Relaxed point defects in InAl6Cu7O14 (P63/m)

Each is one defect in a periodic cell, named by the atoms that it adds and removes. Nearby atoms may have rearranged, and its site needn't be the most stable one. Unless it was free, the lattice is the bulk crystal's, which may come from another functional.

In in place of one Cu atom (Al36Cu41In7O84, charge +2), relaxed in r2SCAN:
168
Lattice="0 0 11.3358 11.5668 6.6781 0 0 13.3562 0" pbc="T T T"
Al 2.24 1.941 -0.001
Al 4.44 3.766 0.004
Al 1.054 7.645 0
Al 8.755 7.626 0.004
Al 6.091 8.628 0.002
Al 0.572 10.444 0.003
Al 8.274 10.444 -0.001
Al 4.904 14.315 0.003
Al 9.939 15.316 0.004
O 0 4.451 0.813
O 0.596 1.789 0.998
O 2.754 3.516 0.973
O 5.083 5.265 0.997
O 2.008 6.298 0.999
O 9.73 6.32 0.997
O 7.145 7.327 0.975
O 4.464 8.451 0.996
O 1.651 9.192 0.975
O 9.38 9.213 0.974
O 6.635 10.189 0.976
O 3.856 11.129 0.95
O 1.233 11.941 0.996
O 8.962 11.945 0.999
O 5.872 12.994 0.996
O 3.28 14.006 0.975
O 11 13.981 0.974
O 8.321 15.123 0.997
O 5.505 15.878 0.974
O 10.485 16.86 0.975
O 7.712 17.807 0.952
Cu 0.603 1.745 2.833
Cu 2.764 3.51 2.833
Cu 5.092 5.275 2.833
Cu 2.049 6.328 2.833
Cu 9.735 6.308 2.833
Cu 7.152 7.318 2.832
Cu 4.461 8.441 2.832
Cu 1.655 9.221 2.832
Cu 9.367 9.203 2.833
Cu 6.607 10.18 2.832
Cu 3.855 11.131 2.832
In 11.541 11.149 2.833
Cu 1.227 11.948 2.833
Cu 8.903 11.969 2.834
Cu 5.885 12.997 2.833
Cu 3.302 13.99 2.832
Cu 10.997 14.001 2.833
Cu 8.308 15.123 2.833
Cu 5.51 15.886 2.832
Cu 10.476 16.858 2.832
Cu 7.713 17.804 2.832
O 0.596 1.789 4.668
O 2.754 3.516 4.693
O 5.083 5.265 4.669
O 2.008 6.298 4.667
O 9.731 6.32 4.669
O 7.145 7.327 4.691
O 4.464 8.451 4.669
O 1.651 9.192 4.69
O 9.381 9.213 4.692
O 6.635 10.189 4.689
O 3.856 11.129 4.714
O 1.233 11.941 4.669
O 8.962 11.945 4.668
O 5.873 12.995 4.67
O 3.281 14.007 4.689
O 11 13.981 4.693
O 8.321 15.122 4.67
O 5.505 15.878 4.691
O 10.485 16.86 4.69
O 7.712 17.807 4.713
O 0 4.451 4.854
Al 2.24 1.941 5.666
Al 4.44 3.766 5.662
Al 1.652 4.73 5.747
Al 6.664 5.716 5.671
In 3.866 6.683 5.67
Al 1.054 7.646 5.666
Al 8.755 7.626 5.662
Al 6.092 8.628 5.663
Al 3.287 9.589 5.671
Al 10.985 9.559 5.748
Al 0.572 10.444 5.663
Al 8.274 10.444 5.667
Al 5.474 11.407 5.671
Al 2.806 12.392 5.671
In 0.001 13.344 5.669
In 7.701 13.361 5.674
Al 4.904 14.316 5.662
Al 9.939 15.316 5.662
Al 7.139 16.267 5.671
Al 9.331 18.082 5.671
Al 10.5 12.419 5.751
O 3.854 2.23 6.606
O 6.061 4.157 6.63
O 8.282 6.028 6.63
O 7.718 8.902 6.606
O 4.943 9.847 6.63
O 2.202 10.829 6.63
O 4.423 12.711 6.63
O 11.563 15.577 6.606
O 8.792 16.524 6.63
O 1.094 3.151 6.65
O 3.267 4.906 6.662
O 0.581 6.049 6.65
O 5.703 7.04 6.655
O 2.625 8.087 6.652
O 10.327 8.073 6.662
O 9.893 10.833 6.65
O 7.106 11.583 6.652
O 1.837 13.716 6.651
O 9.541 13.731 6.663
O 6.474 14.774 6.656
O 10.957 18.253 6.655
Cu 3.857 2.226 8.501
Cu 1.125 3.134 8.501
Cu 6.065 4.148 8.5
Cu 3.289 4.918 8.501
Cu 8.273 6.027 8.5
Cu 0.582 6.085 8.501
Cu 5.692 7.035 8.5
Cu 10.325 8.048 8.501
Cu 2.632 8.084 8.501
Cu 7.713 8.901 8.501
Cu 4.949 9.854 8.5
Cu 2.204 10.819 8.5
Cu 9.861 10.812 8.501
Cu 7.102 11.591 8.501
Cu 4.414 12.713 8.5
Cu 1.831 13.711 8.5
Cu 9.523 13.746 8.501
Cu 6.482 14.767 8.501
Cu 11.566 15.583 8.501
Cu 8.797 16.533 8.5
Cu 10.959 18.265 8.5
O 3.267 4.905 10.34
O 5.703 7.039 10.346
O 2.625 8.086 10.35
O 10.328 8.073 10.34
O 7.106 11.583 10.35
O 1.837 13.716 10.349
O 9.541 13.73 10.34
O 6.475 14.774 10.346
O 10.957 18.252 10.346
O 3.854 2.23 10.395
O 1.094 3.15 10.351
O 6.061 4.157 10.37
O 0.581 6.049 10.352
O 8.282 6.027 10.371
O 7.718 8.902 10.396
O 4.943 9.847 10.37
O 2.202 10.828 10.37
O 9.893 10.832 10.352
O 4.424 12.711 10.371
O 11.563 15.576 10.396
O 8.792 16.524 10.371
Al 1.652 4.73 11.256
Al 6.664 5.716 11.33
In 3.866 6.682 11.333
Al 3.287 9.589 11.329
Al 10.985 9.559 11.254
Al 5.474 11.407 11.33
Al 2.806 12.391 11.329
Al 10.499 12.419 11.251
In 0.001 13.344 11.332
In 7.701 13.36 11.329
Al 7.139 16.267 11.33
Al 9.332 18.082 11.33

In in place of one Cu atom (Al36Cu41In7O84, charge +1, atomic moments summing to 0.9 μB), relaxed in r2SCAN:
168
Lattice="0 0 11.3358 11.5668 6.6781 0 0 13.3562 0" pbc="T T T"
Al 2.242 1.941 -0.001
Al 4.435 3.764 0.005
In 3.86 6.681 0.002
Al 1.053 7.647 0
Al 8.755 7.631 0.005
Al 6.089 8.627 0.002
Al 0.572 10.447 0.003
Al 8.273 10.443 0
In 0.002 13.35 0.002
Al 4.907 14.314 0.003
Al 9.944 15.314 0.006
O 0.001 4.451 0.736
O 7.711 4.451 0.949
O 3.856 11.129 0.948
O 0.6 1.785 0.987
O 2.762 3.513 0.964
O 5.085 5.263 0.994
O 2.01 6.304 0.988
O 9.728 6.32 0.994
O 7.141 7.324 0.972
O 4.464 8.452 0.995
O 1.652 9.197 0.972
O 9.373 9.207 0.964
O 6.63 10.187 0.973
O 1.233 11.941 0.995
O 8.956 11.944 0.988
O 5.871 12.994 0.995
O 3.284 14.003 0.972
O 10.998 13.991 0.964
O 8.321 15.126 0.994
O 5.508 15.877 0.972
O 10.484 16.865 0.973
Cu 0.599 1.755 2.833
Cu 2.756 3.513 2.833
Cu 5.088 5.272 2.832
Cu 2.039 6.318 2.833
Cu 9.733 6.313 2.832
Cu 7.149 7.318 2.832
Cu 4.461 8.441 2.832
Cu 1.653 9.217 2.832
Cu 9.376 9.21 2.833
Cu 6.613 10.179 2.832
Cu 3.855 11.13 2.832
In 11.545 11.144 2.834
Cu 1.227 11.948 2.832
Cu 8.917 11.968 2.834
Cu 5.884 12.997 2.833
Cu 3.301 13.993 2.832
Cu 10.999 13.99 2.833
Cu 8.312 15.121 2.833
Cu 5.51 15.887 2.832
Cu 10.475 16.86 2.832
Cu 7.712 17.806 2.832
O 0.6 1.786 4.678
O 2.762 3.513 4.702
O 5.085 5.263 4.671
O 2.01 6.303 4.679
O 9.728 6.319 4.671
O 7.141 7.324 4.693
O 4.464 8.451 4.67
O 1.652 9.197 4.692
O 9.374 9.208 4.703
O 6.631 10.187 4.693
O 3.856 11.129 4.716
O 1.233 11.941 4.67
O 8.957 11.944 4.681
O 5.872 12.994 4.671
O 3.285 14.004 4.692
O 10.999 13.99 4.704
O 8.321 15.125 4.672
O 5.508 15.877 4.692
O 10.484 16.864 4.693
O 7.712 17.807 4.715
O 0.001 4.451 4.932
Al 2.242 1.941 5.666
Al 4.435 3.764 5.66
Al 6.662 5.716 5.671
In 3.86 6.681 5.664
Al 1.054 7.647 5.667
Al 8.755 7.631 5.66
Al 6.089 8.627 5.662
Al 3.286 9.589 5.671
Al 0.572 10.447 5.662
Al 8.273 10.443 5.667
Al 5.474 11.406 5.671
Al 2.807 12.392 5.671
In 0.002 13.35 5.663
In 7.706 13.357 5.669
Al 4.907 14.314 5.662
Al 9.944 15.314 5.66
Al 7.141 16.266 5.67
Al 9.332 18.084 5.671
Al 1.643 4.728 5.755
Al 10.988 9.568 5.757
Al 10.505 12.412 5.759
O 6.061 4.154 6.631
O 8.28 6.028 6.631
O 7.708 8.898 6.609
O 4.94 9.846 6.631
O 2.203 10.831 6.631
O 4.425 12.709 6.63
O 3.862 15.58 6.608
O 11.565 15.587 6.609
O 8.794 16.526 6.631
O 1.113 3.13 6.667
O 3.268 4.905 6.665
O 0.588 6.074 6.667
O 5.697 7.036 6.655
O 2.63 8.095 6.653
O 10.327 8.071 6.665
O 9.868 10.826 6.667
O 7.096 11.583 6.654
O 1.841 13.708 6.653
O 9.541 13.733 6.667
O 6.479 14.771 6.656
O 10.958 18.26 6.655
Cu 1.153 3.107 8.501
Cu 6.064 4.145 8.5
Cu 3.294 4.919 8.501
Cu 8.271 6.03 8.5
Cu 0.591 6.12 8.502
Cu 5.686 7.032 8.5
Cu 10.324 8.042 8.501
Cu 2.638 8.092 8.5
Cu 0.001 8.914 8.501
Cu 7.703 8.898 8.501
Cu 4.946 9.853 8.5
Cu 2.205 10.823 8.5
Cu 9.826 10.802 8.502
Cu 7.093 11.592 8.501
Cu 4.416 12.711 8.5
Cu 1.835 13.702 8.5
Cu 9.519 13.75 8.502
Cu 6.487 14.763 8.501
Cu 3.864 15.576 8.5
Cu 8.8 16.534 8.5
Cu 10.96 18.273 8.5
O 1.112 3.13 10.336
O 3.268 4.905 10.337
O 0.588 6.073 10.336
O 5.697 7.036 10.345
O 2.63 8.094 10.348
O 10.327 8.072 10.337
O 9.868 10.827 10.336
O 7.096 11.583 10.348
O 1.841 13.708 10.347
O 9.541 13.732 10.337
O 6.48 14.77 10.346
O 10.958 18.259 10.346
O 6.061 4.154 10.369
O 8.28 6.028 10.369
O 7.708 8.898 10.393
O 4.94 9.846 10.369
O 2.203 10.831 10.369
O 4.425 12.709 10.37
O 3.862 15.58 10.393
O 11.565 15.587 10.393
O 8.794 16.526 10.37
Al 1.643 4.728 11.248
Al 10.988 9.568 11.246
Al 10.505 12.412 11.245
Al 6.661 5.716 11.33
Al 3.286 9.589 11.329
Al 5.474 11.406 11.33
Al 2.807 12.392 11.329
In 7.706 13.356 11.334
Al 7.141 16.266 11.331
Al 9.332 18.084 11.33
